Relaxed structures from a DFT study of these cases:
- the reaction C4H12NOSi* + H2O → C4H13NOSi + OH* at a full inhibitor layer of bis(dimethylamino)dimethylsilane (bound by SiMe2(NMe2)2 + H* → SiC4H12N* + C2H7N; 2.0 per nm²) on amorphous TiO2 with 4.1 OH per nm²
- the reaction C4H12NSi* + H2O → C4H13NOSi + H* at a full inhibitor layer of bis(dimethylamino)dimethylsilane (bound by SiMe2(NMe2)2 + H* → SiC4H12N* + C2H7N; 2.0 per nm²) on amorphous TiO2 with 4.1 OH per nm²
- H2O adsorbed on a full inhibitor layer of bis(dimethylamino)dimethylsilane (bound by SiMe2(NMe2)2 + H* → SiC4H12N* + C2H7N; 2.0 per nm²) on amorphous TiO2 with 4.1 OH per nm²

They can include metastable forms and reference structures, such as a clean host or a free molecule. Learned potentials proposed many of the starting structures, and made any amorphous part.

A slab (C12H41N3O76Si3Ti36), relaxed in r2SCAN+rVV10 with the first 47 atoms held:
171
Lattice="13 0 0 -6.5 11.2583 0 0 0 30" pbc="T T F"
O 7.145 3.862 6
O -3.152 5.491 6.403
O 4.19 3.112 6.476
O 3.922 0.177 6.751
Ti 8.773 4.061 6.781
O -2.293 8.465 6.923
O 9.6 2.466 7.042
Ti 5.65 3.967 7.07
Ti -2.344 6.75 7.475
Ti 3.905 1.723 7.724
O 5.365 5.664 7.66
Ti -2.189 10.043 7.885
O -0.652 6.258 7.987
Ti 9.406 1.253 8.396
O 8.118 4.448 8.43
O 4.618 8.38 8.356
O 4.009 11.092 8.418
O 5.609 2.754 8.466
O 7.615 0.843 8.588
O 2.293 1.978 8.579
O -0.467 9.516 8.633
O -3.709 9.711 8.83
Ti 5.281 6.845 9.042
O 4.681 0.531 9.054
O -3.212 6.684 9.059
O 7.301 7.459 9.077
O 1.489 4.777 9.332
O 6.505 10.214 9.357
Ti 4.756 9.804 9.48
Ti 6.247 1.338 9.596
Ti 8.244 5.801 9.605
Ti 0.101 5.889 9.558
Ti -5.105 9.102 9.731
O 9.809 2.031 9.945
O 3.756 6.204 9.909
Ti 1.299 1.832 10.098
Ti 0.307 9.35 10.187
O 2.165 9.78 10.227
O -0.526 1.768 10.281
O 6.402 5.481 10.282
O 0.693 7.411 10.531
Ti 2.87 4.807 10.566
O -1.097 5.112 10.661
O 4.293 3.589 10.766
O 5.373 8.192 10.752
O -0.17 11.157 10.923
O 1.778 0.325 10.963
O 6.775 2.583 11.064
Ti 10.988 1.418 11.197
O 8.902 5.033 11.153
O 1.803 3.084 11.337
O -1.365 8.966 11.324
O 4.396 10.722 11.265
O -4.412 8.72 11.417
Ti 5.802 4.266 11.453
Ti -2.454 4.94 11.834
Ti 2.674 10.136 11.953
O 8.772 0.716 12.145
O 1.97 5.51 12.107
O 10.701 3.045 12.154
Ti 1.518 7.308 12.278
Ti -2.872 8.556 12.308
O 4.688 5.609 12.397
Ti 5.075 7.525 12.366
O 3.142 8.138 12.366
O 0.952 9.34 12.42
O -2.451 6.754 12.521
Ti 2.16 0.076 12.725
Ti 7.429 1.819 12.656
Ti -0.737 10.355 12.687
O -2.708 10.544 12.76
O 6.806 6.987 12.986
O 11.942 1.188 13.098
Ti 1.863 3.407 13.204
O 6.322 3.883 13.315
O 6.236 0.74 13.459
O 5.451 8.95 13.543
O 2.138 1.648 13.57
O -5.589 10.323 13.57
O -2.186 4.75 13.784
H 0.114 5.976 13.797
O 0.414 6.898 13.756
Ti -1.452 2.988 13.881
O 0.266 3.683 13.98
O -3.768 8.187 14.046
Ti 7.313 8.342 14.029
O 3.529 10.547 14.009
Ti 5.467 10.821 13.975
O 8.368 2.582 14.102
O -1.03 9.231 14.124
Ti 4.748 4.956 14.219
O 3.228 4.005 14.252
Ti -2.936 6.43 14.42
O 4.252 6.634 14.773
H 7.074 0.323 14.977
Ti 7.468 4.145 15.023
O 8.527 5.582 14.991
O 1.515 8.805 15.263
H -2.887 10.539 15.342
O 10.768 2.43 15.385
Ti -0.275 8.19 15.432
O 7.848 0.301 15.571
O -1.69 6.862 15.564
Ti 2.731 10.037 15.591
H 3.007 0.904 15.734
O 5.877 4.674 15.673
O 6.763 7.972 15.701
O 5.937 11.172 15.658
Ti 9.035 1.856 15.759
H 1.714 6.454 16.042
H 1.275 2.359 16.109
C -3.283 11.174 16.142
Ti 5.037 7.564 16.163
H 0.413 5.668 16.352
O 4.061 9.055 16.374
O 8.131 3.163 16.518
O 0.85 6.521 16.473
H -3.691 8.623 16.666
N -4.473 10.58 16.734
O 9.795 0.356 16.824
H 4.013 0.007 16.892
Si 0.539 0.13 16.922
H 10.757 0.329 16.917
C 0.808 1.969 17.015
O -0.626 9.038 16.966
H -0.149 2.482 17.142
C -4.167 9.312 17.372
O 4.969 6.735 17.736
H -5.067 8.831 17.749
H 1.454 2.218 17.861
H 5.514 1.332 18.038
H 7.091 0.54 18.063
H 7.811 5.091 18.104
H 8.71 6.609 18.154
H -3.466 9.462 18.202
H 5.894 3.833 18.277
H 1.937 8.275 18.336
H 5.816 9.718 18.327
H 2.039 10.04 18.413
C 6.182 10.74 18.447
Si -0.332 9.255 18.586
H 11.824 0.098 18.729
C 6.205 0.748 18.663
H 4.199 4.039 18.69
C 8.181 5.869 18.771
C 1.516 9.165 18.81
C 5.218 4.259 19.021
N -0.903 10.775 19.131
Si 5.46 6.094 19.186
H -0.745 6.927 19.187
H 3.618 0.254 19.312
H -2.252 7.825 19.287
H -6.12 10.755 19.288
H 8.919 5.409 19.443
H 6.501 1.387 19.504
N 7.097 6.468 19.527
C -1.183 7.877 19.503
H 1.758 9.12 19.876
C -2.101 11.01 19.904
H 5.388 3.748 19.971
H 8.095 8.278 19.985
H 3.327 6.548 20.292
H -2.513 10.074 20.281
C 4.361 6.843 20.488
C 7.554 7.457 20.477
H 4.393 7.934 20.466
H -1.053 7.963 20.584
H 4.617 0.395 20.767
H 6.718 7.89 21.025
H 8.242 7.009 21.207
H 4.62 6.51 21.495

A slab (C8H28N2O75Si2Ti36), relaxed in r2SCAN+rVV10 with the first 47 atoms held:
151
Lattice="13 0 0 -6.5 11.2583 0 0 0 30" pbc="T T F"
O 7.145 3.862 6
O -3.152 5.491 6.403
O 4.19 3.112 6.476
O 3.922 0.177 6.751
Ti 8.773 4.061 6.781
O -2.293 8.465 6.923
O 9.6 2.466 7.042
Ti 5.65 3.967 7.07
Ti -2.344 6.75 7.475
Ti 3.905 1.723 7.724
O 5.365 5.664 7.66
Ti -2.189 10.043 7.885
O -0.652 6.258 7.987
Ti 9.406 1.253 8.396
O 8.118 4.448 8.43
O 4.618 8.38 8.356
O 4.009 11.092 8.418
O 5.609 2.754 8.466
O 7.615 0.843 8.588
O 2.293 1.978 8.579
O -0.467 9.516 8.633
O -3.709 9.711 8.83
Ti 5.281 6.845 9.042
O 4.681 0.531 9.054
O -3.212 6.684 9.059
O 7.301 7.459 9.077
O 1.489 4.777 9.332
O 6.505 10.214 9.357
Ti 4.756 9.804 9.48
Ti 6.247 1.338 9.596
Ti 8.244 5.801 9.605
Ti 0.101 5.889 9.558
Ti -5.105 9.102 9.731
O 9.809 2.031 9.945
O 3.756 6.204 9.909
Ti 1.299 1.832 10.098
Ti 0.307 9.35 10.187
O 2.165 9.78 10.227
O -0.526 1.768 10.281
O 6.402 5.481 10.282
O 0.693 7.411 10.531
Ti 2.87 4.807 10.566
O -1.097 5.112 10.661
O 4.293 3.589 10.766
O 5.373 8.192 10.752
O -0.17 11.157 10.923
O 1.778 0.325 10.963
O 6.778 2.574 11.059
Ti 10.99 1.421 11.2
O 8.907 5.04 11.156
O 1.806 3.086 11.333
O -1.381 8.979 11.279
O 4.386 10.724 11.27
Ti 5.806 4.263 11.445
O -4.378 8.745 11.42
Ti -2.451 4.948 11.841
Ti 2.666 10.139 11.958
O 8.758 0.724 12.147
O 1.962 5.513 12.106
O 10.705 3.052 12.151
Ti 1.511 7.3 12.298
Ti -2.838 8.572 12.332
O 4.698 5.595 12.384
Ti 5.079 7.514 12.372
O 3.125 8.132 12.366
O 0.932 9.357 12.432
O -2.436 6.759 12.54
Ti -0.754 10.419 12.617
Ti 2.136 0.076 12.725
Ti 7.439 1.847 12.668
O -2.704 10.608 12.722
O 6.81 7.002 12.98
O 11.909 1.179 13.107
Ti 1.851 3.407 13.2
O 6.357 3.876 13.299
O 6.241 0.749 13.46
O 5.428 8.947 13.545
O 2.092 1.645 13.567
O -5.61 10.318 13.577
O -2.233 4.739 13.8
O 0.485 6.898 13.848
Ti -1.467 2.986 13.889
O 0.242 3.685 13.95
H 0.236 5.965 13.956
Ti 7.308 8.351 14.042
O -1.168 9.162 13.968
O 3.477 10.519 14.016
Ti 5.432 10.805 13.978
O 8.379 2.575 14.125
O -3.78 8.178 14.063
O 3.248 3.982 14.213
Ti 4.764 4.935 14.208
Ti -2.934 6.43 14.433
O 4.319 6.629 14.722
H 7.068 0.363 14.967
Ti 7.49 4.144 15.033
O 8.521 5.608 15.007
Ti -0.402 8.269 15.32
O 10.766 2.397 15.395
O 1.389 8.829 15.385
H -2.876 10.662 15.436
O 7.806 0.317 15.605
O -1.64 6.855 15.563
Ti 2.685 10.026 15.608
H 2.851 0.976 15.729
O 5.884 4.625 15.665
O 6.74 7.994 15.711
O 5.888 11.126 15.666
Ti 9.038 1.848 15.789
C 3.135 0.033 16.19
H 1.064 2.378 16.17
Ti 5.016 7.556 16.156
O 3.989 9.022 16.379
O 8.167 3.185 16.532
H -3.633 8.7 16.714
O 9.759 0.314 16.842
O -0.863 9.178 16.827
N -4.516 10.612 16.76
Si 0.463 0.099 16.955
H 3.886 0.241 16.965
H 10.717 0.265 16.956
C 0.647 1.944 17.081
H -0.372 9.94 17.149
H -0.325 2.417 17.245
C -4.14 9.37 17.416
O 4.99 6.686 17.702
H 7.866 5.438 17.826
H -5.012 8.85 17.806
H 1.307 2.21 17.91
H -3.435 9.563 18.236
H 6.057 3.861 18.315
H 8.957 6.741 18.297
H 5.87 9.578 18.332
C 6.127 10.632 18.455
C 8.249 5.996 18.68
H 5.209 11.16 18.728
H 4.374 3.988 18.813
C 5.395 4.277 19.076
Si 5.546 6.128 19.163
H 8.813 5.295 19.313
H 6.807 10.711 19.308
N 7.166 6.632 19.41
H 5.644 3.816 20.035
H -4.684 8.231 20.149
H 3.42 6.558 20.293
H 4.472 7.961 20.446
C 4.451 6.869 20.472
C 7.634 7.449 20.508
H 6.801 7.939 21.012
H 8.183 6.857 21.255
H 4.728 6.546 21.478

A slab (C8H28N2O75Si2Ti36), relaxed in r2SCAN+rVV10 with the first 47 atoms held:
151
Lattice="13 0 0 -6.5 11.2583 0 0 0 30" pbc="T T F"
O 7.145 3.862 6
O -3.152 5.491 6.403
O 4.19 3.112 6.476
O 3.922 0.177 6.751
Ti 8.773 4.061 6.781
O -2.293 8.465 6.923
O 9.6 2.466 7.042
Ti 5.65 3.967 7.069
Ti -2.344 6.75 7.476
Ti 3.905 1.723 7.724
O 5.365 5.664 7.66
Ti -2.189 10.043 7.885
O -0.652 6.258 7.987
Ti 9.406 1.253 8.396
O 8.118 4.448 8.43
O 4.618 8.38 8.356
O 4.009 11.092 8.418
O 5.609 2.754 8.466
O 7.615 0.843 8.588
O 2.293 1.978 8.579
O -0.467 9.516 8.633
O -3.709 9.711 8.83
Ti 5.281 6.845 9.042
O 4.681 0.531 9.054
O -3.212 6.684 9.059
O 7.301 7.459 9.077
O 1.489 4.777 9.332
O 6.505 10.214 9.358
Ti 4.756 9.804 9.48
Ti 6.247 1.338 9.596
Ti 8.244 5.801 9.605
Ti 0.102 5.889 9.558
Ti -5.104 9.102 9.731
O 9.808 2.031 9.945
O 3.756 6.204 9.909
Ti 1.299 1.832 10.098
Ti 0.307 9.35 10.187
O 2.165 9.78 10.227
O -0.526 1.768 10.281
O 6.402 5.481 10.282
O 0.693 7.411 10.531
Ti 2.87 4.807 10.566
O -1.097 5.112 10.661
O 4.293 3.589 10.766
O 5.373 8.192 10.752
O -0.17 11.157 10.923
O 1.778 0.325 10.963
O 6.781 2.575 11.06
Ti 10.989 1.421 11.199
O 8.904 5.039 11.156
O 1.807 3.084 11.335
O -1.378 8.98 11.29
O 4.385 10.724 11.269
Ti 5.805 4.263 11.446
O -4.384 8.739 11.419
Ti -2.453 4.948 11.838
Ti 2.667 10.137 11.958
O 10.704 3.05 12.148
O 1.961 5.515 12.104
O 8.76 0.721 12.154
Ti 1.511 7.301 12.296
Ti -2.846 8.573 12.33
O 4.691 5.599 12.375
Ti 5.077 7.516 12.372
O 3.125 8.134 12.361
O 0.934 9.354 12.433
O -2.438 6.763 12.532
Ti -0.754 10.419 12.625
Ti 2.139 0.081 12.726
Ti 7.442 1.85 12.67
O -2.706 10.603 12.724
O 6.808 6.994 12.985
O 11.915 1.18 13.105
Ti 1.852 3.408 13.202
O 6.344 3.885 13.302
O 6.233 0.76 13.452
O 5.442 8.954 13.533
O 2.104 1.648 13.576
O -5.599 10.322 13.583
O -2.23 4.741 13.79
O 0.474 6.883 13.842
Ti -1.467 2.988 13.885
O 0.242 3.688 13.948
H 0.22 5.95 13.941
Ti 7.308 8.347 14.04
O -1.151 9.192 14.004
O 3.496 10.518 14.023
Ti 5.44 10.811 13.979
O 8.383 2.602 14.113
O -3.776 8.184 14.063
O 3.242 3.994 14.219
Ti 4.758 4.95 14.2
Ti -2.928 6.431 14.427
O 4.309 6.652 14.699
H 7.064 0.361 14.97
Ti 7.484 4.162 15.032
O 8.529 5.613 15.019
Ti -0.35 8.256 15.309
O 10.765 2.412 15.394
O 1.423 8.82 15.361
H -2.907 10.491 15.418
O -1.639 6.854 15.547
O 7.838 0.327 15.56
Ti 2.697 10.038 15.615
H 2.928 0.853 15.7
O 5.88 4.668 15.658
O 6.738 7.991 15.708
O 5.906 11.152 15.665
Ti 9.033 1.86 15.78
H 1.257 2.343 16.104
Ti 5.009 7.552 16.15
C -3.338 11.159 16.174
O 4.009 9.035 16.381
O 8.14 3.186 16.524
O 9.769 0.334 16.835
H -3.765 8.597 16.776
N -4.522 10.565 16.774
Si 0.49 0.131 16.938
H 3.94 0.078 16.929
H 10.728 0.293 16.949
O -0.78 9.052 16.888
C 0.777 1.964 17.008
H -0.17 2.497 17.122
H -1.635 8.894 17.299
C -4.218 9.326 17.461
O 4.958 6.677 17.692
H 1.419 2.213 17.856
H -5.116 8.861 17.862
H 5.837 3.684 18.115
H 4.107 3.902 18.33
H 7.768 4.901 18.261
H 8.534 6.493 18.309
H -3.52 9.501 18.296
H 5.707 9.759 18.342
C 6.115 10.764 18.462
H 11.786 0.158 18.751
C 5.081 4.079 18.794
C 8.052 5.719 18.924
Si 5.304 5.894 19.118
H -6.187 10.751 19.303
H 8.805 5.334 19.624
N 6.9 6.231 19.643
H 5.126 3.511 19.727
H 3.076 6.239 20.067
H 7.732 8.135 20.081
C 4.084 6.538 20.366
H 4.092 7.629 20.42
C 7.251 7.279 20.577
H 6.369 7.646 21.101
H 7.958 6.903 21.329
H 4.269 6.141 21.367
